Relaxed structures from a DFT study of HNMe2 adsorbed on Si0.5Ge0.5(100)-(2×1), with one H on each dimer atom

They can include metastable forms and reference structures, such as a clean host or a free molecule. Learned potentials proposed many of the starting structures, and made any amorphous part.

A slab (C2Ge28H31NSi28), relaxed in r2SCAN+rVV10 with the first 32 atoms held:
90
Lattice="11.0667 0 0 0 11.0667 0 0 0 32" pbc="T T F"
H 3.598 0.842 5.015
H 9.121 0.841 5.006
H 4.704 1.916 5.021
H 10.257 1.954 5.036
H 0.807 3.582 5.037
H 6.372 3.599 5.017
H 1.93 4.685 5.029
H 7.483 4.721 5.046
H 9.133 6.326 5.044
H 3.584 6.371 5
H 4.724 7.489 5.036
H 10.237 7.505 5.044
H 0.831 9.102 5.049
H 6.342 9.119 5.042
H 1.928 10.234 5.017
H 7.467 10.225 5.018
Ge 2.767 0 5.959
Ge 8.3 0 5.959
Si 0 2.767 5.959
Ge 5.533 2.767 5.959
Ge 2.767 5.533 5.959
Si 8.3 5.533 5.959
Si 0 8.3 5.959
Si 5.533 8.3 5.959
Si 1.383 1.383 7.343
Ge 6.917 1.383 7.343
Si 4.15 4.15 7.343
Ge 9.683 4.15 7.343
Si 1.383 6.917 7.343
Si 6.917 6.917 7.343
Ge 4.15 9.683 7.343
Ge 9.683 9.683 7.343
Si 2.727 2.806 8.674
Si 0.052 5.512 8.702
Ge 5.534 5.532 8.722
Ge 2.754 8.276 8.742
Si 8.258 8.305 8.687
Si 5.55 11.048 8.715
Ge 11.062 0.046 8.76
Ge 8.33 2.74 8.788
Ge 4.12 1.385 9.987
Ge 9.666 6.902 9.981
Si 1.371 4.127 10.134
Si 6.931 4.16 10.065
Si 1.396 9.701 10.052
Si 9.712 1.398 10.23
Ge 4.164 6.917 10.223
Ge 6.906 9.668 10.17
Si 2.767 11.055 11.35
Ge 5.534 2.773 11.379
Si 8.282 5.546 11.35
Ge 11.053 8.325 11.359
Si 0.04 2.762 11.573
Ge 2.734 5.488 11.62
Si 5.537 8.308 11.639
Ge 8.337 11.06 11.641
Si 1.463 1.289 12.814
Ge 9.64 4.242 12.837
Si 6.992 6.841 12.837
Si 4.085 9.783 12.832
Ge 1.289 6.989 12.923
Si 9.783 9.608 12.91
Ge 6.824 1.432 12.951
Ge 4.222 4.07 12.967
Si 4.985 0.455 14.13
Ge 7.79 3.329 14.145
Si 6.074 5.078 14.107
Si 10.527 6.051 14.127
Ge 8.801 7.781 14.116
Ge 2.269 8.88 14.116
Si 0.513 10.595 14.063
Ge 3.252 2.169 14.161
H 5.755 5.512 15.501
H 10.863 5.648 15.525
H 8.375 8.149 15.547
H 0.171 11.006 15.458
H 5.325 11.051 15.501
H 2.763 2.499 15.575
H 8.235 3.015 15.587
H 2.666 8.541 15.563
H 6.257 3.521 16.705
N 5.559 2.815 16.909
H 7.028 1.332 17.067
H 4.068 4.271 17.114
C 6.189 1.727 17.64
C 4.48 3.427 17.669
H 5.466 0.919 17.776
H 3.681 2.696 17.812
H 6.553 2.024 18.637
H 4.795 3.779 18.665

A slab (C2Ge28H31NSi28), relaxed in r2SCAN+rVV10 with the first 32 atoms held:
90
Lattice="11.0667 0 0 0 11.0667 0 0 0 32" pbc="T T F"
H 3.598 0.842 5.015
H 9.121 0.841 5.006
H 4.704 1.916 5.021
H 10.257 1.954 5.036
H 0.807 3.582 5.037
H 6.372 3.599 5.017
H 1.93 4.685 5.029
H 7.483 4.721 5.046
H 9.133 6.326 5.044
H 3.584 6.371 5
H 4.724 7.489 5.036
H 10.237 7.505 5.044
H 0.831 9.102 5.049
H 6.342 9.119 5.042
H 1.928 10.234 5.017
H 7.467 10.225 5.018
Ge 2.767 0 5.959
Ge 8.3 0 5.959
Si 0 2.767 5.959
Ge 5.533 2.767 5.959
Ge 2.767 5.533 5.959
Si 8.3 5.533 5.959
Si 0 8.3 5.959
Si 5.533 8.3 5.959
Si 1.383 1.383 7.343
Ge 6.917 1.383 7.343
Si 4.15 4.15 7.343
Ge 9.683 4.15 7.343
Si 1.383 6.917 7.343
Si 6.917 6.917 7.343
Ge 4.15 9.683 7.343
Ge 9.683 9.683 7.343
Si 2.725 2.808 8.674
Si 0.05 5.514 8.704
Ge 5.532 5.534 8.72
Ge 2.752 8.278 8.742
Si 8.261 8.303 8.689
Si 5.551 11.046 8.715
Ge 11.065 0.043 8.761
Ge 8.333 2.738 8.786
Ge 4.118 1.384 9.981
Ge 9.668 6.903 9.991
Si 1.367 4.129 10.136
Si 6.932 4.162 10.055
Si 1.394 9.7 10.059
Si 9.716 1.395 10.229
Ge 4.161 6.919 10.221
Ge 6.909 9.666 10.171
Ge 5.536 2.774 11.362
Si 8.277 5.542 11.351
Ge 11.056 8.325 11.377
Si 2.77 11.058 11.351
Si 0.038 2.761 11.576
Ge 2.727 5.495 11.62
Si 5.536 8.307 11.637
Ge 8.345 11.055 11.642
Si 1.455 1.28 12.818
Ge 9.63 4.235 12.839
Si 6.985 6.836 12.837
Si 4.077 9.773 12.83
Ge 6.828 1.437 12.931
Ge 4.225 4.074 12.944
Ge 1.294 6.99 12.948
Si 9.787 9.61 12.931
Si 4.992 0.453 14.104
Ge 3.255 2.175 14.138
Si 6.064 5.075 14.108
Si 10.518 6.042 14.125
Ge 8.793 7.774 14.114
Ge 2.272 8.885 14.14
Si 0.519 10.592 14.09
Ge 7.778 3.325 14.154
H 5.34 0.039 15.495
H 5.724 5.489 15.503
H 10.828 5.601 15.519
H 8.344 8.124 15.545
H 0.184 11.055 15.466
H 2.83 2.515 15.577
H 8.19 2.987 15.598
H 2.736 8.562 15.565
H 10.327 7.51 16.733
N 0.003 8.175 16.914
H 1.431 6.648 17.05
H 9.685 9.729 17.142
C 1.075 7.5 17.63
C 10.529 9.29 17.676
H 1.912 8.191 17.759
H 0.23 10.06 17.781
H 0.775 7.146 18.63
H 10.197 9.006 18.687

A slab (C2Ge28H31NSi28), relaxed in r2SCAN+rVV10 with the first 32 atoms held:
90
Lattice="11.0667 0 0 0 11.0667 0 0 0 32" pbc="T T F"
H 3.598 0.842 5.015
H 9.121 0.841 5.006
H 4.704 1.916 5.021
H 10.257 1.954 5.036
H 0.807 3.582 5.037
H 6.372 3.599 5.017
H 1.93 4.685 5.029
H 7.483 4.721 5.046
H 9.133 6.326 5.044
H 3.584 6.371 5
H 4.724 7.489 5.036
H 10.237 7.505 5.044
H 0.831 9.102 5.049
H 6.342 9.119 5.042
H 1.928 10.234 5.017
H 7.467 10.225 5.018
Ge 2.767 0 5.959
Ge 8.3 0 5.959
Si 0 2.767 5.959
Ge 5.533 2.767 5.959
Ge 2.767 5.533 5.959
Si 8.3 5.533 5.959
Si 0 8.3 5.959
Si 5.533 8.3 5.959
Si 1.383 1.383 7.343
Ge 6.917 1.383 7.343
Si 4.15 4.15 7.343
Ge 9.683 4.15 7.343
Si 1.383 6.917 7.343
Si 6.917 6.917 7.343
Ge 4.15 9.683 7.343
Ge 9.683 9.683 7.343
Si 2.725 2.807 8.675
Si 0.05 5.513 8.703
Ge 5.533 5.533 8.721
Ge 2.753 8.278 8.741
Si 8.258 8.304 8.688
Si 5.55 11.047 8.715
Ge 11.063 0.046 8.76
Ge 8.332 2.74 8.787
Ge 4.119 1.384 9.985
Ge 9.664 6.9 9.985
Si 1.368 4.127 10.135
Si 6.933 4.163 10.06
Si 1.395 9.702 10.054
Si 9.714 1.398 10.23
Ge 4.163 6.92 10.221
Ge 6.906 9.667 10.171
Ge 5.538 2.773 11.367
Si 8.28 5.543 11.355
Ge 11.052 8.325 11.361
Si 2.768 11.056 11.353
Si 0.034 2.766 11.578
Ge 2.73 5.492 11.615
Si 5.537 8.307 11.642
Ge 8.338 11.061 11.64
Si 1.457 1.288 12.816
Ge 9.625 4.233 12.849
Si 6.988 6.836 12.842
Si 4.084 9.782 12.836
Ge 6.827 1.44 12.943
Ge 4.228 4.075 12.947
Ge 1.286 6.986 12.925
Si 9.78 9.607 12.912
Si 4.995 0.458 14.121
Ge 3.257 2.176 14.141
Si 6.067 5.074 14.114
Si 10.522 6.047 14.127
Ge 8.798 7.78 14.117
Ge 2.267 8.878 14.118
Si 0.51 10.592 14.068
Ge 7.777 3.321 14.173
H 5.346 0.011 15.498
H 5.705 5.523 15.492
H 10.861 5.651 15.527
H 8.374 8.148 15.549
H 0.169 11.005 15.462
H 2.79 2.533 15.563
H 8.232 2.978 15.597
H 2.664 8.54 15.566
H 4.697 3.571 16.84
N 5.432 2.909 17.063
H 4.037 1.355 17.254
H 6.84 4.449 17.282
C 4.862 1.798 17.811
C 6.467 3.584 17.832
H 5.626 1.029 17.947
H 7.303 2.898 17.985
H 4.497 2.089 18.809
H 6.123 3.92 18.823

A slab (C2Ge28H31NSi28), relaxed in r2SCAN+rVV10 with the first 32 atoms held:
90
Lattice="11.0667 0 0 0 11.0667 0 0 0 32" pbc="T T F"
H 3.598 0.842 5.015
H 9.121 0.841 5.006
H 4.704 1.916 5.021
H 10.257 1.954 5.036
H 0.807 3.582 5.037
H 6.372 3.599 5.017
H 1.93 4.685 5.029
H 7.483 4.721 5.046
H 9.133 6.326 5.044
H 3.584 6.371 5
H 4.724 7.489 5.036
H 10.237 7.505 5.044
H 0.831 9.102 5.049
H 6.342 9.119 5.042
H 1.928 10.234 5.017
H 7.467 10.225 5.018
Ge 2.767 0 5.959
Ge 8.3 0 5.959
Si 0 2.767 5.959
Ge 5.533 2.767 5.959
Ge 2.767 5.533 5.959
Si 8.3 5.533 5.959
Si 0 8.3 5.959
Si 5.533 8.3 5.959
Si 1.383 1.383 7.343
Ge 6.917 1.383 7.343
Si 4.15 4.15 7.343
Ge 9.683 4.15 7.343
Si 1.383 6.917 7.343
Si 6.917 6.917 7.343
Ge 4.15 9.683 7.343
Ge 9.683 9.683 7.343
Si 2.724 2.807 8.675
Si 0.05 5.513 8.703
Ge 5.533 5.534 8.721
Ge 2.752 8.278 8.742
Si 8.258 8.303 8.688
Si 5.55 11.047 8.714
Ge 11.063 0.046 8.761
Ge 8.332 2.74 8.787
Ge 4.118 1.384 9.983
Ge 9.665 6.901 9.987
Si 1.366 4.128 10.135
Si 6.934 4.163 10.058
Si 1.394 9.701 10.056
Si 9.715 1.398 10.23
Ge 4.162 6.92 10.221
Ge 6.907 9.667 10.17
Ge 5.535 2.775 11.363
Si 8.279 5.544 11.354
Ge 11.05 8.327 11.365
Si 2.768 11.058 11.352
Si 0.036 2.765 11.58
Ge 2.727 5.494 11.616
Si 5.538 8.305 11.639
Ge 8.342 11.057 11.639
Si 1.455 1.282 12.819
Ge 9.634 4.243 12.849
Si 6.993 6.842 12.841
Si 4.08 9.776 12.833
Ge 6.828 1.439 12.932
Ge 4.225 4.077 12.945
Ge 1.284 6.989 12.93
Si 9.781 9.607 12.92
Si 4.992 0.457 14.107
Ge 3.254 2.177 14.139
Si 6.066 5.08 14.107
Si 10.52 6.057 14.137
Ge 8.794 7.787 14.13
Ge 2.264 8.881 14.122
Si 0.506 10.594 14.081
Ge 7.777 3.328 14.156
H 5.34 0.043 15.499
H 5.723 5.491 15.502
H 10.872 5.622 15.521
H 8.326 8.163 15.54
H 0.159 11.046 15.457
H 2.829 2.517 15.578
H 8.184 2.989 15.601
H 2.702 8.527 15.554
H 0.785 7.558 16.866
N 0.063 8.245 17.056
H 1.494 9.767 17.24
H 9.68 6.747 17.281
C 10.059 7.617 17.816
C 0.645 9.36 17.789
H 9.236 8.327 17.927
H 10.965 10.151 17.888
H 10.369 7.302 18.825
H 0.981 9.086 18.802

A slab (C2Ge28H31NSi28), relaxed in r2SCAN+rVV10 with the first 32 atoms held:
90
Lattice="11.0667 0 0 0 11.0667 0 0 0 32" pbc="T T F"
H 3.598 0.842 5.015
H 9.121 0.841 5.006
H 4.704 1.916 5.021
H 10.257 1.954 5.036
H 0.807 3.582 5.037
H 6.372 3.599 5.017
H 1.93 4.685 5.029
H 7.483 4.721 5.046
H 9.133 6.326 5.044
H 3.584 6.371 5
H 4.724 7.489 5.036
H 10.237 7.505 5.044
H 0.831 9.102 5.049
H 6.342 9.119 5.042
H 1.928 10.234 5.017
H 7.467 10.225 5.018
Ge 2.767 0 5.959
Ge 8.3 0 5.959
Si 0 2.767 5.959
Ge 5.533 2.767 5.959
Ge 2.767 5.533 5.959
Si 8.3 5.533 5.959
Si 0 8.3 5.959
Si 5.533 8.3 5.959
Si 1.383 1.383 7.343
Ge 6.917 1.383 7.343
Si 4.15 4.15 7.343
Ge 9.683 4.15 7.343
Si 1.383 6.917 7.343
Si 6.917 6.917 7.343
Ge 4.15 9.683 7.343
Ge 9.683 9.683 7.343
Si 2.744 2.801 8.677
Si 0.031 5.519 8.706
Ge 5.534 5.534 8.721
Ge 2.756 8.277 8.732
Si 8.264 8.285 8.692
Si 5.543 11.061 8.716
Ge 11.057 0.052 8.756
Ge 8.331 2.743 8.791
Ge 4.154 1.415 10.031
Ge 9.632 6.869 10.037
Si 1.399 9.704 10.033
Si 1.359 4.119 10.095
Si 6.932 4.172 10.068
Ge 6.915 9.674 10.133
Si 9.711 1.398 10.232
Ge 4.164 6.923 10.215
Ge 11.061 8.324 11.34
Si 2.77 11.058 11.338
Ge 5.613 2.788 11.445
Si 8.255 5.484 11.446
Si 0.035 2.79 11.554
Ge 2.695 5.492 11.568
Si 5.54 8.341 11.607
Ge 8.307 11.064 11.62
Si 1.433 1.282 12.776
Si 4.083 9.79 12.826
Ge 4.162 4.068 12.92
Ge 9.605 4.136 12.914
Si 6.975 6.896 12.859
Ge 1.283 6.987 12.911
Si 9.786 9.626 12.859
Ge 6.937 1.477 13.022
Si 0.498 10.598 14.047
Si 5.024 0.47 14.082
Ge 3.224 2.142 14.112
Si 5.368 5.731 14.14
Si 10.528 6.015 14.098
Ge 8.85 7.803 14.092
Ge 2.257 8.889 14.098
Ge 8.185 2.962 14.554
H 4.395 6.71 14.71
H 9.246 1.909 15.015
H 0.162 11.001 15.444
H 5.289 0.055 15.496
H 2.764 2.474 15.545
H 6.905 4.513 15.528
H 10.867 5.695 15.52
H 8.491 8.25 15.523
H 2.649 8.552 15.551
N 6.047 5.104 15.786
H 5.096 3.235 15.923
H 7.098 6.899 16.154
C 5.134 4.167 16.483
H 4.136 4.6 16.549
C 6.454 6.206 16.688
H 5.564 6.731 17.034
H 5.523 3.968 17.482
H 6.993 5.789 17.539
